Relaxed structures: Pm-3m NiAl(110) on R-3m BaTiF6(11-20)

5 cells of NiAl(110) on 2 of BaTiF6(11-20), with [1-1-2] along [0001]; the film is strained by +2.8% and +2.5% in the plane and −1.2% along its normal. The learned potential PET-MAD placed the film on the substrate, for up to three pairs of terminations. DFT then relaxed up to 6 Å on each side of the interface, with the rest of the substrate held and the rest of the film rigid, and the same atoms of each slab alone.

The interface (30 Al, 10 Ba, 60 F, 30 Ni and 10 Ti atoms), relaxed in r2SCAN+rVV10:
140
Lattice="3.5257 6.2508 0 -6.2128 6.2508 0 0 0 43.2" pbc="T T F"
F 0.609 2.34 6.877
F -1.955 3.907 6.869
F -0.735 8.591 6.877
F -3.299 10.158 6.869
Ti -3.104 3.125 8.063
F -3.97 4.808 8.081
F 0.899 4.808 8.081
F -3.584 7.693 8.075
F 1.285 7.693 8.075
Ti -4.447 9.376 8.063
Ba -6.211 6.252 8.279
Ba -1.342 6.252 8.279
F 0.617 2.492 9.444
F -1.95 3.761 9.438
F -0.727 8.743 9.444
F -3.294 10.012 9.438
F -4.976 5.633 10.585
F -0.107 5.633 10.585
F -2.584 6.868 10.582
F 2.286 6.868 10.582
Ba -0.672 3.125 11.872
F -3.033 4.532 11.872
F 1.836 4.532 11.872
Ti -3.778 6.251 11.872
Ti 1.091 6.251 11.872
F -4.524 7.97 11.872
F 0.346 7.97 11.872
Ba -2.015 9.376 11.872
F -4.984 5.633 13.166
F -0.115 5.633 13.166
F -2.572 6.869 13.166
F 2.297 6.869 13.166
F 0.557 2.507 14.251
F -1.9 3.744 14.251
F -0.787 8.758 14.251
F -3.244 9.994 14.251
Ba 0 0 15.545
Ti -3.106 3.125 15.545
Ti 1.763 3.125 15.545
F -3.852 4.844 15.545
F 1.017 4.844 15.545
Ba -1.343 6.251 15.545
F -3.704 7.657 15.545
F 1.165 7.657 15.545
F 0.557 2.507 16.839
F -1.9 3.744 16.839
F -0.787 8.758 16.839
F -3.244 9.994 16.839
F -4.984 5.633 17.924
F -0.115 5.633 17.924
F -2.572 6.869 17.924
F 2.297 6.869 17.924
Ba -0.687 3.129 19.203
F -3.035 4.544 19.206
F 1.852 4.532 19.243
Ti 1.098 6.247 19.205
Ti -3.785 6.256 19.205
F -4.54 7.971 19.244
F 0.346 7.958 19.209
Ba -2.002 9.376 19.202
F -4.974 5.628 20.523
F -0.096 5.612 20.521
F -2.589 6.894 20.52
F 2.289 6.881 20.522
F -1.953 3.799 21.555
F -0.74 8.73 21.56
F 0.515 2.509 21.699
F -3.201 10.024 21.695
Ba 0.001 0.018 22.848
Ba -1.339 6.265 22.774
Ti -3.108 3.143 22.892
Ti 1.765 3.145 22.915
F -3.918 4.845 22.979
F 1.025 4.863 23.02
F -3.707 7.678 23.027
F 1.229 7.691 22.979
F -1.876 3.821 24.115
F -0.81 8.719 24.121
F 0.549 2.538 24.355
F -3.234 10.02 24.353
Al 0.431 2.502 26.234
Al -3.12 10.08 26.232
Al -4.009 5.106 26.411
Al 1.319 7.476 26.411
Ni -1.8 3.778 26.483
Al -1.346 6.29 26.471
Ni -0.886 8.805 26.483
Ni -0.003 0.039 26.551
Ni 0.848 5.057 26.556
Ni -3.537 7.525 26.558
Ni 1.762 3.168 28.296
Ni -0.861 1.927 28.378
Al -3.108 3.168 28.378
Al -0.473 4.413 28.39
Al 2.192 5.668 28.415
Al -4.883 6.919 28.414
Al -2.217 8.176 28.389
Ni -1.828 10.661 28.38
Ni -2.68 5.659 28.462
Ni -0.011 6.928 28.46
Ni -0.003 0.047 30.403
Al 0.446 2.553 30.375
Ni -1.783 3.798 30.383
Al -4.016 5.038 30.395
Ni 0.872 5.045 30.395
Al -1.346 6.297 30.407
Ni -3.565 7.55 30.393
Al 1.323 7.556 30.394
Ni -0.909 8.796 30.382
Al -3.138 10.041 30.376
Ni -0.894 1.924 32.391
Al -3.109 3.172 32.379
Ni 1.759 3.174 32.391
Al -0.456 4.422 32.379
Ni -2.674 5.674 32.391
Al 2.196 5.673 32.379
Al -4.889 6.923 32.379
Ni -0.021 6.924 32.391
Al -2.236 8.173 32.379
Ni -1.801 10.675 32.391
Ni -0.003 0.047 34.33
Ni -1.783 3.797 34.33
Ni 0.87 5.048 34.33
Ni -3.563 7.548 34.33
Ni -0.91 8.798 34.33
Al 0.432 2.546 34.381
Al -4 5.046 34.381
Al -1.347 6.296 34.381
Al 1.305 7.547 34.381
Al -3.127 10.047 34.381
Ni -0.892 1.922 36.269
Ni 1.76 3.173 36.269
Ni -2.672 5.673 36.269
Ni -0.02 6.923 36.269
Ni -1.8 10.674 36.269
Al -3.109 3.172 36.387
Al -0.456 4.423 36.387
Al 2.197 5.673 36.387
Al -4.889 6.923 36.387
Al -2.236 8.173 36.387

The strained slab of Pm-3m NiAl(110) alone (30 Al and 30 Ni atoms), relaxed in r2SCAN+rVV10:
60
Lattice="3.5257 6.2508 0 -6.2128 6.2508 0 0 0 23.04" pbc="T T F"
Al 0.431 2.559 6.494
Al -4.002 5.059 6.495
Al -1.349 6.309 6.495
Al 1.304 7.56 6.495
Al -3.129 10.06 6.495
Ni -0.005 0.058 6.645
Ni -1.785 3.809 6.646
Ni 0.867 5.059 6.645
Ni -3.565 7.559 6.646
Ni -0.912 8.81 6.646
Ni -0.895 1.933 8.549
Al -3.112 3.184 8.519
Ni 1.758 3.183 8.549
Al -0.459 4.434 8.519
Ni -2.675 5.684 8.549
Al 2.194 5.684 8.519
Al -4.892 6.934 8.519
Ni -0.022 6.934 8.549
Al -2.239 8.184 8.519
Ni -1.802 10.684 8.549
Ni -0.006 0.059 10.516
Al 0.43 2.559 10.526
Ni -1.786 3.81 10.516
Al -4.002 5.06 10.526
Ni 0.867 5.06 10.516
Al -1.349 6.31 10.526
Ni -3.566 7.56 10.516
Al 1.303 7.56 10.526
Ni -0.913 8.81 10.516
Al -3.13 10.06 10.526
Ni -0.897 1.937 12.521
Al -3.113 3.185 12.509
Ni 1.755 3.187 12.521
Al -0.46 4.436 12.509
Ni -2.678 5.687 12.521
Al 2.193 5.686 12.509
Al -4.893 6.936 12.509
Ni -0.025 6.937 12.521
Al -2.24 8.186 12.509
Ni -1.805 10.688 12.521
Ni -0.006 0.06 14.46
Al 0.429 2.559 14.511
Ni -1.786 3.811 14.46
Al -4.004 5.059 14.511
Ni 0.867 5.061 14.46
Al -1.351 6.31 14.511
Ni -3.566 7.561 14.46
Al 1.302 7.56 14.511
Ni -0.913 8.811 14.46
Al -3.131 10.06 14.511
Ni -0.896 1.935 16.398
Ni 1.757 3.186 16.398
Ni -2.676 5.686 16.398
Ni -0.023 6.936 16.398
Ni -1.803 10.687 16.398
Al -3.112 3.185 16.517
Al -0.459 4.436 16.517
Al 2.193 5.686 16.517
Al -4.892 6.936 16.517
Al -2.239 8.186 16.517
